Relaxed point defects in AgCuCdSiTe4 (I-4)

Each is one defect in a periodic cell, named by the atoms that it adds and removes. Nearby atoms may have rearranged, and its site needn't be the most stable one. Unless it was free, the lattice is the bulk crystal's, which may come from another functional.

Cd in place of one Te atom (Ag6Cd7Cu6Si6Te23, charge -4), relaxed in r2SCAN:
48
Lattice="3.1317 -9.3952 -6.0525 3.1317 9.3952 -6.0525 9.3952 -3.1317 6.0525" pbc="T T T"
Cd 5.897 -2.911 -8.989
Cd 6.337 3.167 -8.692
Te 8.033 -1.492 -7.657
Te 4.497 -4.898 -7.433
Te 4.937 1.37 -7.079
Ag 9.454 -3.326 -6.104
Cu 6.486 -0.332 -6.135
Cu 6.17 -6.221 -5.979
Ag 3.158 3.22 -6.002
Ag 3.265 9.258 -6.014
Cu 6.223 6.103 -5.846
Ag 9.774 2.499 -5.558
Cd 7.144 1.943 -5.063
Te 11.062 -1.585 -4.76
Te 13.724 -4.57 -4.688
Te 7.529 -4.553 -4.594
Te 4.955 -1.558 -4.597
Te 4.87 -7.843 -4.467
Te 4.58 4.883 -4.331
Cd 9.139 0.372 -3.809
Cd 9.394 -6.099 -3.167
Si 6.348 -9.382 -3.058
Cd 3.199 0.057 -3.083
Si 6.056 3.161 -3.125
Cd 9.403 6.176 -3.077
Si 12.55 -2.847 -3.046
Si 6.116 -3.157 -2.792
Te 7.927 -1.533 -1.776
Te 7.989 -8.069 -1.601
Te 10.992 -4.415 -1.575
Te 11.017 1.667 -1.65
Te 7.792 4.375 -1.58
Te 11.089 -10.843 -1.49
Te 1.705 -1.86 -1.476
Te 4.639 1.841 -1.395
Te 4.773 -5.022 -0.658
Cu 9.348 -2.991 -0.195
Ag 6.328 -0.013 -0.136
Cu 9.477 3.029 -0.134
Cu 9.512 -9.452 0.001
Ag 12.415 -6.122 0.076
Te 8.173 -4.759 1.424
Te 4.53 -1.516 1.41
Te 10.721 -1.503 1.447
Te 8.06 1.524 1.438
Te 10.858 -7.857 1.59
Si 9.377 -0.001 3.01
Si 9.476 -6.279 3.058

Cd in place of one Te atom (Ag6Cd7Cu6Si6Te23, charge +1, atomic moments summing to 0.6 μB), relaxed in r2SCAN:
48
Lattice="3.1317 -9.3952 -6.0525 3.1317 9.3952 -6.0525 9.3952 -3.1317 6.0525" pbc="T T T"
Cd 6.249 -3.15 -9.107
Te 7.98 -1.437 -7.555
Te 4.622 -4.883 -7.518
Te 4.652 1.39 -7.483
Cu 6.205 -0.223 -6.273
Cu 6.219 6.275 -6.053
Cu 6.2 -6.234 -6.032
Ag 3.182 -3.037 -6.029
Ag 3.131 9.375 -6.05
Ag 9.423 -3.142 -5.917
Te 4.902 -7.891 -4.574
Te 7.59 -4.662 -4.556
Te 13.878 -4.664 -4.577
Te 11.301 -1.655 -4.587
Cd 7.633 1.463 -4.644
Te 4.889 4.653 -4.616
Te 4.967 -1.536 -4.507
Si 6.277 -9.403 -3.057
Cd 9.517 -0.07 -3.111
Cd 9.423 -6.273 -3.028
Cd 3.137 -6.245 -3.04
Si 12.571 -3.171 -2.981
Si 6.302 -3.123 -2.991
Cd 3.109 0.077 -2.968
Si 6.244 3.144 -3.049
Cd 9.349 6.275 -2.982
Te 11.039 -10.757 -1.48
Te 7.828 -8.118 -1.479
Te 1.506 -1.774 -1.489
Te 7.795 -1.711 -1.483
Te 10.969 1.806 -1.506
Te 7.726 4.502 -1.456
Te 4.739 -4.469 -1.432
Te 10.995 -4.454 -1.448
Te 4.722 1.849 -1.447
Ag 6.366 -6.276 -0.152
Cu 9.48 -9.401 0.011
Cu 9.33 -3.127 0.015
Ag 6.218 0.03 -0.013
Ag 12.458 0.027 0.027
Cu 9.351 3.153 -0.011
Te 10.774 -7.731 1.457
Te 7.977 -4.766 1.488
Te 4.475 -1.522 1.451
Te 10.709 -1.521 1.483
Te 8.044 1.505 1.46
Si 9.39 -6.261 3.014
Si 9.388 0.012 3.028

Cd in place of one Te atom (Ag6Cd7Cu6Si6Te23, charge -1, atomic moments summing to 0.5 μB), relaxed in r2SCAN:
48
Lattice="3.1317 -9.3952 -6.0525 3.1317 9.3952 -6.0525 9.3952 -3.1317 6.0525" pbc="T T T"
Cd 6.149 -3.121 -9.072
Si 9.397 -0.045 -9.067
Cd 6.242 3.118 -8.917
Te 4.574 -4.903 -7.451
Te 7.968 -1.505 -7.537
Te 4.677 1.296 -7.372
Cu 6.179 -0.36 -6.24
Ag 3.119 -3.035 -5.967
Cu 12.544 -0.025 -5.999
Ag 3.102 3.122 -5.993
Cu 6.268 6.186 -5.978
Ag 3.12 9.321 -6.016
Cu 6.129 -6.264 -5.931
Ag 9.401 -3.26 -5.915
Ag 9.451 2.824 -5.852
Cd 7.218 1.52 -4.766
Te 13.796 -4.674 -4.576
Te 11.157 -1.651 -4.575
Te 4.83 -7.927 -4.476
Te 7.521 -4.672 -4.496
Te 4.802 4.684 -4.501
Te 4.932 -1.61 -4.414
Cd 9.789 0.792 -3.916
Cd 9.44 -6.252 -3.064
Si 12.504 -3.118 -2.991
Si 6.127 3.044 -3.009
Cd 9.341 6.214 -2.951
Cd 3.124 0.094 -2.927
Si 6.292 -3.157 -2.848
Te 7.871 -1.645 -1.644
Te 7.859 -8.096 -1.539
Te 11.044 1.784 -1.495
Te 7.7 4.426 -1.462
Te 11.018 -10.777 -1.438
Te 10.958 -4.465 -1.44
Te 1.588 -1.793 -1.426
Te 4.812 -4.615 -1.268
Te 4.649 1.823 -1.298
Cu 9.27 -3.068 -0.047
Ag 6.28 -0.069 -0.05
Cu 9.367 3.095 -0.048
Te 10.767 -7.781 1.545
Te 8.035 -4.756 1.49
Te 4.488 -1.535 1.48
Te 10.696 -1.543 1.5
Te 8.051 1.469 1.459
Si 9.433 -6.224 3.081
Si 9.377 -0.013 3.059

Cd in place of one Te atom (Ag6Cd7Cu6Si6Te23, charge -3, atomic moments summing to 0.6 μB), relaxed in r2SCAN:
48
Lattice="3.1317 -9.3952 -6.0525 3.1317 9.3952 -6.0525 9.3952 -3.1317 6.0525" pbc="T T T"
Cd 5.963 -2.972 -9.003
Cd 6.311 3.143 -8.842
Te 8.031 -1.503 -7.621
Te 4.516 -4.893 -7.431
Te 4.854 1.37 -7.227
Cu 6.399 -0.302 -6.219
Cu 6.17 -6.223 -5.978
Ag 9.469 -3.242 -5.974
Ag 3.088 -2.949 -5.968
Ag 3.138 3.196 -6.015
Ag 3.235 9.267 -6.021
Cu 6.247 6.074 -5.917
Ag 9.703 2.541 -5.637
Cd 7.115 1.926 -5.071
Te 11.135 -1.55 -4.651
Te 7.53 -4.579 -4.559
Te 13.745 -4.593 -4.644
Te 4.894 -7.893 -4.494
Te 4.988 -1.524 -4.544
Te 4.622 4.839 -4.378
Cd 9.219 0.469 -3.773
Cd 9.4 -6.171 -3.159
Si 6.346 -9.43 -3.064
Si 6.087 3.168 -3.089
Si 12.523 -2.961 -3.006
Cd 3.183 0.069 -3.03
Cd 9.386 6.189 -3.041
Si 6.193 -3.129 -2.802
Te 7.95 -1.543 -1.739
Te 7.967 -8.112 -1.596
Te 11.019 1.724 -1.602
Te 11.088 -10.84 -1.482
Te 10.954 -4.449 -1.539
Te 1.676 -1.85 -1.473
Te 7.753 4.437 -1.517
Te 4.664 1.849 -1.376
Te 4.795 -4.947 -0.912
Cu 9.324 -3.017 -0.134
Ag 6.321 -0.031 -0.125
Cu 9.437 3.066 -0.113
Cu 9.529 -9.443 0.007
Te 8.112 -4.768 1.442
Te 4.53 -1.553 1.393
Te 8.072 1.501 1.435
Te 10.846 -7.802 1.546
Te 10.727 -1.519 1.462
Si 9.388 -0.009 3.024
Si 9.461 -6.263 3.054

Cd in place of one Si atom (Ag6Cd7Cu6Si5Te24, charge -2), relaxed in r2SCAN:
48
Lattice="3.1317 -9.3952 -6.0525 3.1317 9.3952 -6.0525 9.3952 -3.1317 6.0525" pbc="T T T"
Cd 6.347 -3.184 -9.144
Si 9.403 -0.043 -9.073
Cd 6.222 3.13 -8.975
Te 4.663 -4.899 -7.522
Te 7.918 -1.415 -7.541
Te 4.628 1.314 -7.449
Cu 6.296 -0.081 -6.101
Ag 3.129 -9.38 -6.043
Cu 6.177 -6.306 -5.993
Ag 9.43 -3.105 -5.966
Te 4.814 4.731 -4.758
Te 7.729 1.488 -4.747
Te 7.574 -4.65 -4.6
Te 4.906 -1.62 -4.584
Te 4.852 -7.893 -4.476
Te 13.933 -4.638 -4.501
Te 11.239 -1.594 -4.53
Cd 9.42 -6.267 -3.108
Cd 9.358 0.007 -3.107
Si 12.48 3.14 -3.052
Si 6.25 -3.131 -3.033
Si 12.557 -3.133 -3.01
Cd 3.144 0.055 -3.011
Cd 6.279 3.115 -3.011
Cd 9.395 6.24 -2.938
Te 1.459 -1.72 -1.563
Te 11.047 -10.711 -1.483
Te 7.831 -8.057 -1.531
Te 11 -4.483 -1.495
Te 7.771 -1.775 -1.487
Te 10.956 1.802 -1.535
Te 4.732 -4.434 -1.447
Te 4.611 1.656 -1.316
Te 7.91 4.595 -1.309
Ag 6.289 -6.271 -0.072
Cu 3.057 -3.045 -0.075
Ag 12.463 0.028 -0.063
Cu 9.42 -9.381 -0.003
Ag 12.519 -6.264 -0.005
Cu 9.372 -3.137 -0.026
Ag 6.254 -0.039 0.058
Cu 9.474 3.167 0.058
Te 8.022 -4.742 1.439
Te 10.726 -1.509 1.44
Te 8.098 1.505 1.436
Te 10.748 -7.772 1.497
Te 4.467 -1.57 1.5
Si 9.43 0.014 3.019

Cd in place of one Si atom (Ag6Cd7Cu6Si5Te24, charge -1, atomic moments summing to 0.7 μB), relaxed in r2SCAN:
48
Lattice="3.1317 -9.3952 -6.0525 3.1317 9.3952 -6.0525 9.3952 -3.1317 6.0525" pbc="T T T"
Cd 6.341 -3.189 -9.138
Si 9.4 -0.037 -9.06
Cd 6.223 3.135 -8.981
Te 4.672 -4.9 -7.52
Te 7.915 -1.424 -7.53
Te 4.625 1.318 -7.454
Cu 6.294 -0.073 -6.1
Ag 3.13 -9.382 -6.046
Cu 6.172 -6.314 -5.988
Ag 9.436 -3.115 -5.961
Te 7.726 1.503 -4.758
Te 4.812 4.728 -4.767
Te 7.575 -4.653 -4.604
Te 4.909 -1.619 -4.587
Te 4.849 -7.898 -4.475
Te 13.935 -4.631 -4.502
Te 11.243 -1.598 -4.539
Cd 9.415 -6.27 -3.107
Cd 9.351 -0.001 -3.117
Si 6.255 -3.128 -3.034
Si 12.546 -3.138 -3
Cd 3.14 0.043 -3.02
Cd 6.281 3.116 -3
Cd 9.416 6.254 -2.959
Te 11.052 -10.713 -1.48
Te 7.836 -8.057 -1.52
Te 10.991 -4.488 -1.489
Te 4.735 -4.428 -1.452
Te 7.769 -1.764 -1.485
Te 1.464 -1.725 -1.55
Te 10.941 1.808 -1.54
Te 4.603 1.657 -1.325
Te 7.934 4.601 -1.316
Ag 6.289 -6.268 -0.083
Cu 3.059 -3.052 -0.064
Ag 12.453 0.035 -0.069
Cu 9.427 -9.384 -0.003
Ag 12.523 -6.265 -0.007
Cu 9.369 -3.129 -0.022
Ag 6.239 -0.045 0.06
Cu 9.482 3.161 0.073
Te 8.024 -4.741 1.436
Te 10.73 -1.506 1.441
Te 8.09 1.498 1.434
Te 10.75 -7.772 1.497
Te 4.46 -1.566 1.508
Si 9.356 -6.251 2.999
Si 9.432 0.012 3.023

Si in place of one Te atom (Ag6Cd6Cu6Si7Te23, charge -2), relaxed in r2SCAN:
48
Lattice="3.1317 -9.3952 -6.0525 3.1317 9.3952 -6.0525 9.3952 -3.1317 6.0525" pbc="T T T"
Ag 6.269 -0.007 -12.093
Cd 6.312 -3.14 -9.091
Si 9.414 -0.009 -9.055
Cd 6.284 3.115 -8.962
Te 4.635 -4.914 -7.52
Te 7.866 -1.314 -7.504
Te 4.676 1.293 -7.46
Cu 6.266 -6.278 -6.063
Ag 9.418 -3.141 -6.095
Ag 3.169 3.159 -6.067
Ag 3.118 -3.127 -6.021
Cu 12.483 0.01 -6.05
Cu 6.352 0.101 -5.918
Ag 9.26 3.001 -5.734
Si 7.513 1.649 -4.738
Te 4.925 -7.884 -4.552
Te 13.866 -4.664 -4.578
Te 7.595 -4.632 -4.586
Te 4.935 -1.616 -4.587
Te 11.124 -1.589 -4.556
Te 4.942 4.642 -4.552
Cd 9.093 0.269 -3.307
Si 6.415 2.96 -3.218
Si 12.527 -3.087 -3.057
Cd 9.385 -6.268 -3.041
Si 6.244 -3.135 -3
Cd 3.184 0.03 -3.017
Si 12.543 3.121 -2.998
Cd 9.395 6.199 -3.019
Te 11.001 -10.739 -1.472
Te 11.025 -4.483 -1.505
Te 1.558 -1.776 -1.471
Te 7.802 -1.774 -1.519
Te 4.77 1.823 -1.505
Te 11.01 1.752 -1.52
Te 7.754 4.438 -1.513
Te 7.742 -7.99 -1.443
Te 4.841 -4.54 -1.394
Ag 6.263 0.003 -0.058
Cu 9.413 3.131 -0.056
Cu 3.162 -3.168 -0.008
Cu 9.391 -3.137 -0.04
Te 10.76 -7.815 1.518
Te 8.095 -4.772 1.457
Te 4.497 -1.514 1.481
Te 10.744 -1.514 1.454
Te 8.061 1.506 1.453
Si 9.398 -0.01 3.017

Si in place of one Te atom (Ag6Cd6Cu6Si7Te23, charge -1, atomic moments summing to 0.5 μB), relaxed in r2SCAN:
48
Lattice="3.1317 -9.3952 -6.0525 3.1317 9.3952 -6.0525 9.3952 -3.1317 6.0525" pbc="T T T"
Cd 6.291 -3.131 -9.1
Si 9.403 -0.011 -9.065
Cd 6.284 3.122 -8.987
Te 4.64 -4.91 -7.528
Te 7.849 -1.308 -7.516
Te 4.635 1.31 -7.495
Cu 6.264 -6.27 -6.065
Ag 9.386 -3.119 -6.089
Ag 3.139 -3.107 -6.036
Cu 6.316 0.127 -5.951
Ag 3.138 3.138 -6.05
Ag 3.145 9.379 -6.034
Ag 9.285 2.838 -5.74
Te 4.925 -7.88 -4.559
Te 13.846 -4.66 -4.59
Te 7.602 -4.641 -4.582
Te 4.956 -1.618 -4.568
Te 11.144 -1.595 -4.585
Si 7.426 1.591 -4.644
Te 4.927 4.637 -4.576
Cd 9.3 0.356 -3.348
Si 12.507 -3.106 -3.057
Si 6.348 3.01 -3.15
Cd 9.4 -6.266 -3.046
Si 6.29 -3.138 -2.98
Cd 3.175 0.029 -3.023
Cd 9.392 6.225 -3.007
Te 7.847 -1.708 -1.572
Te 11.021 -10.748 -1.471
Te 7.777 -8.038 -1.457
Te 11.01 -4.476 -1.491
Te 1.564 -1.775 -1.473
Te 4.774 1.798 -1.486
Te 11.035 1.789 -1.493
Te 7.739 4.464 -1.5
Te 4.848 -4.555 -1.37
Cu 9.38 3.133 -0.054
Cu 9.406 -9.39 0.011
Cu 3.164 -3.17 -0.014
Cu 9.348 -3.125 -0.045
Ag 6.272 -0.039 -0.034
Te 8.039 -4.791 1.45
Te 10.775 -7.783 1.512
Te 4.484 -1.523 1.481
Te 10.728 -1.533 1.462
Te 8.054 1.498 1.452
Si 9.421 -6.25 3.043
Si 9.399 -0.01 3.018

Si in place of one Ag atom (Ag5Cd6Cu6Si7Te24, charge +3), relaxed in r2SCAN:
48
Lattice="3.1317 -9.3952 -6.0525 3.1317 9.3952 -6.0525 9.3952 -3.1317 6.0525" pbc="T T T"
Si 9.416 -0.112 -9.053
Cd 6.132 3.217 -9.054
Cd 6.418 -3.2 -9.044
Te 4.644 -4.855 -7.527
Te 7.873 -1.351 -7.475
Te 4.676 1.35 -7.511
Cu 6.191 -6.285 -6.128
Ag 9.309 -3.215 -6.007
Cu 6.254 -0.005 -6.008
Cu 12.484 -0.033 -6.003
Ag 3.163 3.122 -6.038
Si 3.14 9.384 -6.045
Te 4.826 -7.941 -4.657
Te 7.506 -4.729 -4.557
Te 13.984 -4.596 -4.649
Te 4.889 -1.63 -4.581
Te 11.114 -1.644 -4.599
Te 7.615 1.627 -4.589
Te 4.963 4.622 -4.601
Cd 9.4 -6.253 -3.053
Cd 3.24 0.123 -3.083
Si 6.223 -3.144 -3.025
Si 12.525 -3.023 -3.031
Cd 9.333 -0.01 -3.032
Si 6.291 3.119 -3.021
Si 12.392 3.14 -3.049
Cd 9.334 6.139 -3.032
Te 7.777 -8.06 -1.507
Te 4.674 -4.458 -1.48
Te 11.065 -4.473 -1.546
Te 7.751 -1.809 -1.482
Te 11.016 1.732 -1.476
Te 11.083 -10.821 -1.365
Te 1.458 -1.679 -1.408
Te 4.787 1.801 -1.438
Te 7.758 4.458 -1.409
Cu 9.403 -3.147 -0.083
Ag 6.24 -6.251 -0.028
Ag 12.503 -6.234 0.003
Cu 3.134 -3.06 0.042
Ag 6.347 0.038 -0.003
Cu 9.467 3.133 -0.03
Te 8.032 -4.715 1.419
Te 10.753 -1.551 1.426
Te 10.68 -7.699 1.456
Te 4.56 -1.497 1.476
Te 8.126 1.522 1.504
Si 9.523 -0.002 2.999

Si in place of one Ag atom (Ag5Cd6Cu6Si7Te24, charge +2, atomic moments summing to 0.7 μB), relaxed in r2SCAN:
48
Lattice="3.1317 -9.3952 -6.0525 3.1317 9.3952 -6.0525 9.3952 -3.1317 6.0525" pbc="T T T"
Si 9.418 -0.073 -9.052
Cd 6.181 3.175 -9.058
Cd 6.383 -3.193 -9.024
Te 4.641 -4.891 -7.52
Te 7.885 -1.343 -7.48
Te 4.662 1.344 -7.506
Cu 6.222 -6.292 -6.1
Ag 9.331 -3.196 -6.008
Cu 6.259 0.001 -6.017
Cu 12.487 -0.016 -6.013
Ag 3.147 3.125 -6.039
Te 4.876 -7.931 -4.615
Te 7.539 -4.704 -4.558
Te 13.92 -4.663 -4.562
Te 4.899 -1.627 -4.584
Te 11.144 -1.647 -4.593
Te 7.616 1.622 -4.578
Te 4.945 4.626 -4.591
Cd 3.201 0.094 -3.081
Cd 9.399 -6.257 -3.039
Si 6.236 -3.14 -3.026
Si 12.521 -3.072 -3.016
Cd 9.361 -0.012 -3.033
Si 6.286 3.126 -3.024
Si 12.453 3.129 -3.045
Cd 9.355 6.194 -3.047
Te 11.012 -10.722 -1.471
Te 7.771 -8.047 -1.483
Te 4.705 -4.473 -1.479
Te 11.035 -4.474 -1.506
Te 7.755 -1.796 -1.48
Te 1.524 -1.749 -1.455
Te 4.779 1.794 -1.459
Te 11.02 1.753 -1.48
Te 7.764 4.483 -1.443
Cu 9.384 -3.147 -0.061
Ag 6.243 -6.252 -0.013
Ag 12.515 -6.245 -0.006
Cu 3.143 -3.097 0.039
Ag 6.324 0.034 -0.002
Cu 9.451 3.156 -0.048
Si 12.508 6.242 -0.015
Te 8.043 -4.737 1.441
Te 10.726 -1.532 1.433
Te 10.713 -7.738 1.457
Te 4.529 -1.493 1.466
Te 8.1 1.551 1.464
Si 9.459 0.027 2.983

Si in place of one Cu atom (Ag6Cd6Cu5Si7Te24, charge +3), relaxed in r2SCAN:
48
Lattice="3.1317 -9.3952 -6.0525 3.1317 9.3952 -6.0525 9.3952 -3.1317 6.0525" pbc="T T T"
Cd 6.13 -3.237 -9.131
Te 4.619 -4.951 -7.501
Te 7.879 -1.388 -7.504
Te 4.66 1.374 -7.54
Cu 6.243 -6.279 -6.058
Si 6.255 0.001 -6.05
Ag 9.45 -3.165 -5.955
Ag 3.124 3.165 -5.987
Te 4.889 -7.894 -4.602
Te 7.616 -4.68 -4.591
Te 13.89 -4.684 -4.646
Te 4.871 -1.614 -4.58
Te 11.292 -1.637 -4.571
Te 7.65 1.629 -4.587
Te 4.917 4.673 -4.586
Cd 3.27 -6.147 -3.095
Si 12.514 -3.279 -3.058
Si 6.295 -9.287 -3.03
Cd 9.426 -6.293 -3.037
Si 6.384 -3.147 -3.008
Cd 9.515 -0.112 -2.968
Cd 3.005 0.127 -2.964
Si 6.163 3.155 -2.985
Te 11.024 -10.754 -1.488
Te 10.969 -4.466 -1.455
Te 4.762 -4.365 -1.471
Te 1.512 -1.793 -1.499
Te 11.029 1.773 -1.493
Te 7.767 4.462 -1.5
Te 7.808 -8.047 -1.432
Te 7.764 -1.724 -1.442
Te 4.745 1.756 -1.43
Ag 12.483 -6.271 -0.067
Ag 6.278 -6.228 -0.104
Cu 9.454 -9.396 -0.015
Cu 3.106 -3.085 0.005
Cu 9.337 -3.122 0.003
Cu 9.378 3.099 -0.041
Ag 6.223 -0.025 0.099
Te 10.7 -1.5 1.435
Te 10.761 -7.781 1.475
Te 8.019 -4.767 1.456
Te 4.409 -1.518 1.546
Te 8.048 1.508 1.459
Si 9.391 -6.263 2.997
Cd 6.282 -3.122 3.029
Si 9.374 -0.004 3.013
Ag 9.405 -3.144 5.995

Si in place of one Cu atom (Ag6Cd6Cu5Si7Te24, charge +2, atomic moments summing to 0.6 μB), relaxed in r2SCAN:
48
Lattice="3.1317 -9.3952 -6.0525 3.1317 9.3952 -6.0525 9.3952 -3.1317 6.0525" pbc="T T T"
Cd 6.155 -3.219 -9.144
Te 7.927 -1.424 -7.602
Te 4.602 1.442 -7.64
Te 4.627 -4.938 -7.509
Cu 6.244 -6.271 -6.054
Si 6.234 -0.008 -6.063
Ag 9.406 -3.152 -5.96
Ag 3.122 3.146 -5.997
Cu 6.238 6.298 -6.042
Te 4.906 -7.906 -4.61
Te 7.6 -4.675 -4.571
Te 13.871 -4.656 -4.631
Te 11.229 -1.607 -4.609
Te 4.922 4.65 -4.587
Te 4.841 -1.685 -4.48
Te 7.668 1.661 -4.507
Si 6.312 -9.342 -3.064
Cd 3.246 -6.155 -3.121
Si 12.491 -3.204 -3.08
Cd 9.42 -6.283 -3.033
Si 6.328 -3.181 -2.968
Cd 9.486 -0.086 -2.96
Cd 3.039 0.096 -2.954
Si 6.206 3.172 -2.969
Te 11.023 -10.751 -1.494
Te 7.8 -8.056 -1.458
Te 10.986 -4.453 -1.471
Te 1.507 -1.79 -1.476
Te 11.031 1.78 -1.479
Te 7.773 4.486 -1.459
Te 4.747 -4.442 -1.425
Te 7.764 -1.756 -1.441
Te 4.752 1.781 -1.432
Ag 6.288 -6.264 -0.056
Ag 12.501 -6.252 -0.067
Cu 9.449 -9.391 -0.026
Cu 9.351 -3.129 0.005
Cu 9.389 3.106 -0.027
Ag 6.254 0.001 0.057
Te 10.752 -7.762 1.453
Te 8.037 -4.767 1.467
Te 4.469 -1.522 1.486
Te 10.714 -1.515 1.455
Te 8.057 1.513 1.467
Si 9.399 -6.266 3.01
Cd 6.278 -3.138 3.027
Si 9.385 -0.003 3.015
Ag 9.391 -3.136 6.009

Si in place of one Cd atom (Ag6Cd5Cu6Si7Te24, charge +2), relaxed in r2SCAN:
48
Lattice="3.1317 -9.3952 -6.0525 3.1317 9.3952 -6.0525 9.3952 -3.1317 6.0525" pbc="T T T"
Cd 6.271 -3.115 -9.08
Si 9.401 0.002 -8.996
Te 4.638 -4.903 -7.558
Te 4.783 1.498 -7.592
Te 7.874 -1.331 -7.484
Ag 3.147 -9.329 -6.053
Ag 9.405 -3.134 -6.058
Cu 6.276 0.068 -6.052
Ag 3.152 3.127 -6.057
Cu 6.222 6.22 -6.081
Cu 6.213 -6.239 -6.048
Ag 9.33 3.118 -6.041
Te 7.631 -4.673 -4.596
Te 13.905 -4.629 -4.611
Te 4.894 -1.61 -4.634
Te 11.172 -1.599 -4.582
Te 4.905 4.639 -4.559
Te 4.813 -7.753 -4.486
Te 7.594 1.618 -4.502
Si 6.242 -3.161 -3.128
Si 12.576 -3.098 -3.101
Si 3.152 -6.272 -3.022
Cd 9.471 -6.236 -3.012
Cd 3.132 0.017 -3.042
Cd 9.353 -0.047 -2.982
Si 6.225 3.138 -2.984
Si 12.537 3.086 -2.957
Te 11.031 -10.759 -1.555
Te 4.617 -4.603 -1.564
Te 11.111 -4.403 -1.455
Te 1.514 -1.766 -1.46
Te 7.779 4.504 -1.485
Te 7.813 -8.009 -1.436
Te 7.672 -1.882 -1.449
Te 4.719 1.771 -1.427
Te 10.993 1.769 -1.441
Cu 9.452 -9.43 -0.019
Ag 12.513 -6.305 0.001
Cu 9.371 -3.163 -0.033
Ag 6.273 -0.006 0.021
Cu 9.375 3.162 -0.008
Te 8.117 -4.852 1.434
Te 4.399 -1.468 1.441
Te 10.737 -1.543 1.416
Te 8.061 1.52 1.45
Te 10.886 -7.94 1.556
Cd 6.261 -3.148 2.968
Si 9.426 0.002 2.974

Si in place of one Cd atom (Ag6Cd5Cu6Si7Te24, charge +1, atomic moments summing to 0.6 μB), relaxed in r2SCAN:
48
Lattice="3.1317 -9.3952 -6.0525 3.1317 9.3952 -6.0525 9.3952 -3.1317 6.0525" pbc="T T T"
Cd 6.268 -3.12 -9.063
Si 9.457 -0.056 -9.043
Te 4.78 1.481 -7.594
Te 4.64 -4.915 -7.527
Te 7.896 -1.341 -7.498
Cu 6.283 0.057 -6.061
Ag 3.155 3.131 -6.067
Ag 9.327 3.113 -6.07
Cu 6.227 6.217 -6.091
Ag 3.165 -9.33 -6.028
Cu 6.226 -6.269 -6.036
Ag 9.406 -3.129 -6.037
Te 7.622 -4.672 -4.588
Te 13.903 -4.626 -4.592
Te 4.903 -1.611 -4.629
Te 11.189 -1.599 -4.577
Te 4.906 4.639 -4.56
Te 4.929 -7.864 -4.475
Te 7.601 1.617 -4.519
Si 3.141 -6.276 -3.157
Si 6.226 -3.171 -3.102
Si 12.579 -3.094 -3.069
Cd 9.447 -6.251 -3.01
Cd 3.125 0.007 -3.045
Cd 9.374 -0.032 -2.99
Si 6.24 3.136 -2.99
Si 12.477 3.155 -2.994
Te 4.608 -4.605 -1.582
Te 11.021 -10.746 -1.499
Te 11.092 -4.421 -1.461
Te 7.694 -1.858 -1.472
Te 1.497 -1.763 -1.468
Te 7.773 4.495 -1.465
Te 7.803 -8.038 -1.45
Te 4.726 1.771 -1.448
Te 10.99 1.792 -1.444
Cu 9.441 -9.385 0.012
Ag 12.505 -6.304 0.016
Cu 9.374 -3.153 -0.036
Ag 6.279 0.004 0.01
Cu 9.38 3.162 0.012
Te 8.037 -4.784 1.426
Te 4.475 -1.542 1.433
Te 10.734 -1.53 1.428
Te 8.062 1.515 1.471
Te 10.763 -7.801 1.571
Cd 6.269 -3.147 2.985
Si 9.412 -0.009 3.008

Cd in place of one Ag atom (Ag11Cd13Cu12Si12Te48, charge +1), relaxed in r2SCAN:
96
Lattice="-9.3952 -9.3952 -6.0525 9.3952 -9.3952 -6.0525 6.2635 -6.2635 12.1051" pbc="T T T"
Te 1.807 -17.231 -10.585
Cd -0.047 -15.606 -9.036
Te 1.615 -20.143 -7.509
Te -4.641 -13.871 -7.525
Te 1.63 -13.872 -7.513
Cu 6.264 -12.535 -6.076
Ag -3.121 -9.394 -6.05
Ag 3.116 -9.394 -6.051
Ag 3.138 -15.656 -6.041
Ag -3.136 -15.649 -6.041
Cu -6.247 -12.536 -6.034
Cu 0.011 -12.53 -6.047
Te 4.92 -20.418 -4.579
Te 1.349 -17.167 -4.582
Te -1.338 -14.147 -4.582
Te 4.928 -14.137 -4.579
Te -4.907 -10.909 -4.582
Te 1.343 -10.904 -4.577
Te -1.34 -7.878 -4.583
Te 4.907 -7.882 -4.585
Te 7.59 -10.949 -4.532
Cd 3.132 -18.784 -3.022
Si 0.006 -15.656 -3.024
Si 6.268 -15.659 -3.027
Cd 9.437 -12.586 -2.982
Cd -3.117 -12.541 -3.017
Cd 3.126 -12.527 -3.025
Si -6.249 -9.435 -3.006
Si -0.001 -9.392 -3.025
Si 6.249 -9.355 -3.004
Cd -3.136 -6.277 -3.037
Cd 3.12 -6.258 -3.016
Te 4.705 -23.238 -1.514
Te -1.502 -17.007 -1.475
Te 4.757 -17 -1.474
Te 1.517 -14.32 -1.469
Te 7.769 -14.322 -1.458
Te -1.51 -10.74 -1.474
Te 4.764 -10.737 -1.474
Te -4.765 -8.057 -1.469
Te 1.509 -8.05 -1.473
Te 7.778 -8.045 -1.454
Te -1.51 -4.483 -1.471
Cd 6.262 -25.049 0.001
Ag 6.264 -18.778 -0.001
Cu -3.123 -15.664 -0.01
Cu 3.142 -15.661 -0.001
Cu 9.406 -15.663 0
Ag 0.012 -12.521 -0.013
Ag 6.26 -12.528 0.004
Cu -3.133 -9.401 -0.008
Cu 3.132 -9.395 -0.012
Cu 9.397 -9.396 0.007
Ag -0.007 -6.273 0.002
Te 4.47 -20.281 1.468
Te 1.791 -17.282 1.462
Te 8.053 -17.274 1.472
Te -1.779 -14.042 1.456
Te 4.476 -14.038 1.472
Te 10.737 -14.033 1.47
Te 1.792 -11.014 1.463
Te 8.052 -11.019 1.47
Te -1.793 -7.779 1.466
Te 4.478 -7.779 1.465
Te 1.793 -4.767 1.466
Si 3.131 -18.776 3.038
Si 9.387 -18.795 3.022
Cd 6.263 -15.655 3.031
Cd 12.475 -15.703 2.995
Cd 0.057 -15.614 2.989
Si -3.095 -12.514 3.007
Si 3.142 -12.515 3.022
Si 9.393 -12.525 3.031
Cd 0.012 -9.39 3.011
Cd 6.269 -9.395 3.024
Si 3.144 -6.273 3.028
Te 10.887 -17.452 4.589
Te 4.65 -17.448 4.589
Te 1.639 -13.864 4.585
Te 7.886 -13.865 4.585
Te -1.624 -11.171 4.581
Te 4.645 -11.175 4.579
Te 10.907 -11.18 4.579
Te 1.622 -7.607 4.575
Te 4.644 -4.922 4.583
Cu -0.001 -12.516 6.023
Cu 6.262 -12.523 6.044
Ag 3.117 -9.403 6.044
Cu 12.506 -12.51 6.077
Ag 9.394 -9.398 6.052
Ag 3.136 -3.14 6.059
Te 1.339 -10.914 7.523
Te 7.602 -10.898 7.522
Te 4.909 -7.879 7.51
Si 6.229 -9.406 9.06
Te 7.821 -8.07 10.59
